Relaxed structures: I4/mmm In(101) on Imm2 Cu2GeTe3(010)

8 cells of In(101) on 3 of Cu2GeTe3(010), with [10-1] along [001]; the film is strained by +2.1% and −2.9% in the plane and +1.0% along its normal. The learned potential PET-MAD placed the film on the substrate, for up to three pairs of terminations. DFT then relaxed up to 6 Å on each side of the interface, with the rest of the substrate held and the rest of the film rigid, and the same atoms of each slab alone.

The interface (Cu12Ge6In40Te18), relaxed in r2SCAN+rVV10:
76
Lattice="0 5.8861 0 -12.8396 0 0 0 0 38.4" pbc="T T F"
Te -10.706 4.366 7.138
Te -6.427 4.366 7.138
Te -2.147 4.366 7.138
Cu -8.565 5.487 7.818
Cu -4.285 5.487 7.818
Cu -0.005 5.487 7.818
Te -8.562 1.495 9.438
Te -4.283 1.495 9.438
Te -0.003 1.495 9.438
Ge -10.703 3.132 9.392
Ge -6.423 3.132 9.392
Ge -2.143 3.132 9.392
Cu -12.837 0.016 11.518
Cu -8.558 0.016 11.518
Cu -4.278 0.016 11.518
Te -10.698 4.535 11.594
Te -6.418 4.535 11.594
Te -2.139 4.535 11.594
Te -12.836 1.593 13.512
Te -8.559 1.614 13.459
Te -4.285 1.593 13.512
Cu -2.141 2.945 13.605
Cu -10.708 2.953 13.609
Cu -6.412 2.955 13.612
Ge -8.56 0.107 15.552
Ge -12.795 0.176 15.704
Ge -4.327 0.176 15.704
Te -2.141 4.47 15.674
Te -10.653 4.335 15.761
Te -6.468 4.333 15.767
Cu -2.142 2.944 17.66
Te -8.562 1.425 17.828
Te -12.786 1.725 17.886
Te -4.336 1.723 17.887
Cu -10.559 3.078 18.049
Cu -6.564 3.076 18.063
In -8.559 4.578 19.357
In -2.14 3.678 20.232
In -11.53 3.978 20.395
In -5.574 4.008 20.391
In -3.696 0.602 20.642
In -0.542 0.585 20.638
In -6.915 1.109 20.837
In -10.173 1.089 20.856
In -0.507 2.934 23.048
In -3.698 2.94 23.068
In -10.116 2.984 23.288
In -6.917 2.991 23.283
In -11.742 5.846 23.427
In -8.525 5.752 23.36
In -5.317 5.859 23.418
In -2.109 5.876 23.484
In -11.74 2.018 26.032
In -8.53 2.018 26.032
In -5.32 2.018 26.032
In -2.111 2.018 26.032
In -10.135 4.961 26.032
In -6.925 4.961 26.032
In -3.716 4.961 26.032
In -0.506 4.961 26.032
In -10.136 0.994 28.681
In -6.926 0.994 28.681
In -3.716 0.994 28.681
In -0.506 0.994 28.681
In -11.741 3.937 28.681
In -8.531 3.937 28.681
In -5.321 3.937 28.681
In -2.111 3.937 28.681
In -10.135 2.89 31.391
In -6.926 2.89 31.391
In -3.716 2.89 31.391
In -0.506 2.89 31.391
In -11.74 5.833 31.391
In -8.53 5.833 31.391
In -5.321 5.833 31.391
In -2.111 5.833 31.391

The strained slab of I4/mmm In(101) alone (In40), relaxed in r2SCAN+rVV10:
40
Lattice="0 5.8861 0 -12.8396 0 0 0 0 24" pbc="T T F"
In -10.116 0.905 6.511
In -6.906 0.901 6.514
In -3.696 0.903 6.51
In -0.486 0.907 6.511
In -11.717 3.85 6.51
In -8.507 3.846 6.511
In -5.297 3.845 6.514
In -2.087 3.85 6.511
In -10.113 2.679 9.296
In -6.903 2.684 9.297
In -3.693 2.684 9.296
In -0.483 2.679 9.296
In -11.719 5.62 9.296
In -8.509 5.624 9.296
In -5.298 5.629 9.297
In -2.089 5.626 9.296
In -11.722 1.669 12.001
In -8.512 1.669 12.001
In -5.303 1.669 12.001
In -2.093 1.669 12.001
In -10.117 4.612 12.001
In -6.908 4.612 12.001
In -3.698 4.612 12.001
In -0.488 4.612 12.001
In -10.118 0.645 14.65
In -6.908 0.645 14.65
In -3.698 0.645 14.65
In -0.488 0.645 14.65
In -11.723 3.588 14.65
In -8.513 3.588 14.65
In -5.303 3.588 14.65
In -2.093 3.588 14.65
In -10.118 2.541 17.361
In -6.908 2.541 17.361
In -3.698 2.541 17.361
In -0.488 2.541 17.361
In -11.722 5.484 17.361
In -8.512 5.484 17.361
In -5.303 5.484 17.361
In -2.093 5.484 17.361
